Relaxed point defects in MgGa2Se4 (R-3m)

Each is one defect in a periodic cell, named by the atoms that it adds and removes. Nearby atoms may have rearranged, and its site needn't be the most stable one. Unless it was free, the lattice is the bulk crystal's, which may come from another functional.

Mg in place of one Ga atom (Ga31Mg17Se64, charge -1), relaxed in r2SCAN+rVV10:
112
Lattice="-15.5395 0 0 -7.7698 -13.4576 0 -7.7698 4.4859 12.8594" pbc="T T T"
Mg -7.771 -13.456 -0.001
Se -21.365 -12.332 1.407
Se -17.479 -12.332 1.407
Se -13.604 -12.333 1.407
Se -9.716 -12.332 1.408
Se -19.422 -8.965 1.406
Se -15.54 -8.97 1.409
Se -11.658 -8.967 1.405
Se -7.771 -8.934 1.389
Se -17.482 -5.609 1.407
Se -13.595 -5.611 1.406
Se -9.722 -5.612 1.434
Se -5.818 -5.611 1.436
Se -11.625 -2.258 1.388
Se -3.915 -2.258 1.39
Se -15.539 -2.244 1.406
Se -7.772 -2.23 1.436
Ga -19.425 -8.953 3.713
Ga -15.54 -8.957 3.719
Ga -11.655 -8.954 3.713
Ga -23.31 -8.946 3.696
Ga -21.36 -5.597 3.734
Ga -17.485 -5.593 3.714
Ga -13.594 -5.594 3.714
Ga -9.718 -5.598 3.732
Ga -19.437 -2.234 3.696
Ga -15.54 -2.234 3.715
Ga -11.643 -2.234 3.695
Ga -7.77 -2.227 3.734
Ga -17.487 1.139 3.716
Ga -13.593 1.139 3.716
Ga -9.71 1.134 3.714
Ga -5.831 1.134 3.714
Se -21.371 -10.073 4.787
Se -17.484 -10.081 4.797
Se -13.596 -10.081 4.798
Se -9.708 -10.073 4.788
Se -19.413 -6.722 4.813
Se -15.54 -6.714 4.799
Se -11.665 -6.723 4.811
Se -7.769 -6.719 4.81
Se -17.491 -3.35 4.788
Se -13.588 -3.351 4.787
Se -9.715 -3.352 4.812
Se -5.826 -3.352 4.813
Se -15.54 0.013 4.793
Se -11.651 0.004 4.787
Se -7.77 0.022 4.811
Se -3.89 0.005 4.787
Se -15.539 -2.412 7.97
Se -17.618 1.189 7.973
Se -13.461 1.19 7.973
Se -23.31 -8.989 8.071
Se -19.409 -8.96 8.066
Se -15.539 -8.981 8.059
Se -11.67 -8.962 8.062
Se -25.257 -5.62 8.075
Se -21.363 -5.621 8.075
Se -17.489 -5.639 8.061
Se -13.59 -5.638 8.064
Se -23.31 -2.249 8.075
Se -19.417 -2.249 8.073
Se -11.662 -2.247 8.073
Se -9.685 1.117 8.062
Se -5.854 1.117 8.064
Mg -15.539 -0.012 8.997
Ga -25.279 -10.127 9.127
Ga -21.344 -10.127 9.127
Ga -17.479 -10.102 9.138
Ga -13.599 -10.101 9.138
Ga -23.31 -6.754 9.142
Ga -15.54 -6.743 9.138
Ga -21.355 -3.369 9.142
Ga -17.448 -3.388 9.128
Ga -13.628 -3.385 9.129
Ga -9.724 -3.369 9.143
Ga -19.419 0.021 9.125
Ga -11.659 0.024 9.127
Ga -19.412 -6.745 9.152
Ga -11.668 -6.748 9.151
Ga -7.77 0 9.151
Se -17.479 -3.368 11.443
Se -13.598 -3.367 11.444
Se -19.427 0.003 11.441
Se -15.54 0.002 11.439
Se -11.654 0.006 11.443
Se -17.487 3.364 11.443
Se -13.593 3.366 11.443
Se -27.195 -6.729 11.464
Se -23.31 -6.73 11.454
Se -19.423 -6.729 11.464
Se -15.539 -6.734 11.45
Se -25.252 -3.362 11.454
Se -21.365 -3.364 11.453
Se -23.31 0.001 11.463
Se -21.373 3.366 11.45
Se -9.709 3.368 11.45
Mg -19.412 -2.236 12.846
Mg -15.539 -2.17 12.821
Mg -11.666 -2.233 12.847
Mg -17.422 1.087 12.822
Mg -13.66 1.088 12.823
Mg -15.541 4.473 12.848
Mg -25.252 -5.606 12.855
Mg -21.367 -5.607 12.856
Mg -17.476 -5.597 12.854
Mg -13.602 -5.596 12.854
Mg -23.308 -2.242 12.856
Mg -21.356 1.121 12.853
Mg -9.723 1.123 12.854
Mg -19.42 4.478 12.854
Mg -11.662 4.478 12.855
